Relaxed crystal structures

Mg3Hg2 (P4/mbm), relaxed in r2SCAN:
{"group": "P4/mbm", "cell": {"a": 7.66, "c": 3.688}, "sites": [["Mg", "2a", 0, 0, 0], ["Mg", "4h", 0.1564, 0.6564, 0.5], ["Hg", "4g", 0.3553, 0.8553, 0]]}

Ca3Cd2 (P4/mbm), relaxed in r2SCAN:
{"group": "P4/mbm", "cell": {"a": 8.492, "c": 4.414}, "sites": [["Ca", "2a", 0, 0, 0], ["Ca", "4h", 0.1667, 0.6667, 0.5], ["Cd", "4g", 0.3733, 0.8733, 0]]}

Ca2MgCd2 (P4/mbm), relaxed in r2SCAN:
{"group": "P4/mbm", "cell": {"a": 8.081, "c": 4.365}, "sites": [["Mg", "2a", 0, 0, 0], ["Ca", "4h", 0.17, 0.67, 0.5], ["Cd", "4g", 0.3704, 0.8704, 0]]}

Sr2Pb3 (P4/mbm), relaxed in r2SCAN:
{"group": "P4/mbm", "cell": {"a": 8.368, "c": 4.987}, "sites": [["Pb", "2a", 0, 0, 0], ["Sr", "4h", 0.1731, 0.6731, 0.5], ["Pb", "4g", 0.3715, 0.8715, 0]]}

Sr3Cd2 (P4/mbm), relaxed in r2SCAN:
{"group": "P4/mbm", "cell": {"a": 8.879, "c": 4.889}, "sites": [["Sr", "2a", 0, 0, 0], ["Sr", "4h", 0.1667, 0.6667, 0.5], ["Cd", "4g", 0.3776, 0.8776, 0]]}

Ca3Zn2 (P4/mbm), relaxed in r2SCAN:
{"group": "P4/mbm", "cell": {"a": 7.983, "c": 4.489}, "sites": [["Ca", "2a", 0, 0, 0], ["Ca", "4h", 0.17, 0.67, 0.5], ["Zn", "4g", 0.3845, 0.8845, 0]]}

Ca3Cd2 (P4/mbm), relaxed in PBE:
{"group": "P4/mbm", "cell": {"a": 8.566, "c": 4.391}, "sites": [["Ca", "2a", 0, 0, 0], ["Ca", "4h", 0.1653, 0.6653, 0.5], ["Cd", "4g", 0.3708, 0.8708, 0]]}

Ta3Be2 (P4/mbm), relaxed in PBE:
{"group": "P4/mbm", "cell": {"a": 6.509, "c": 3.353}, "sites": [["Ta", "2a", 0, 0, 0], ["Ta", "4h", 0.1789, 0.6789, 0.5], ["Be", "4g", 0.3861, 0.8861, 0]]}

Ca2Cd3 (P4/mbm), relaxed in PBE:
{"group": "P4/mbm", "cell": {"a": 8.025, "c": 4.418}, "sites": [["Cd", "2a", 0, 0, 0], ["Ca", "4h", 0.1713, 0.6713, 0.5], ["Cd", "4g", 0.3704, 0.8704, 0]]}

CaMg2Cd2 (P4/mbm), relaxed in PBE:
{"group": "P4/mbm", "cell": {"a": 8.522, "c": 3.457}, "sites": [["Ca", "2a", 0, 0, 0], ["Mg", "4h", 0.1687, 0.6687, 0.5], ["Cd", "4g", 0.3718, 0.8718, 0]]}

SrCa2Cd2 (P4/mbm), relaxed in r2SCAN:
{"group": "P4/mbm", "cell": {"a": 8.727, "c": 4.429}, "sites": [["Sr", "2a", 0, 0, 0], ["Ca", "4h", 0.1636, 0.6636, 0.5], ["Cd", "4g", 0.3754, 0.8754, 0]]}

Y2MgGe2 (P4/mbm), relaxed in PBE:
{"group": "P4/mbm", "cell": {"a": 7.286, "c": 4.248}, "sites": [["Mg", "2a", 0, 0, 0], ["Y", "4h", 0.1774, 0.6774, 0.5], ["Ge", "4g", 0.3765, 0.8765, 0]]}

Ca2YCd2 (P4/mbm), relaxed in r2SCAN:
{"group": "P4/mbm", "cell": {"a": 8.468, "c": 4.238}, "sites": [["Y", "2a", 0, 0, 0], ["Ca", "4h", 0.1676, 0.6676, 0.5], ["Cd", "4g", 0.3699, 0.8699, 0]]}
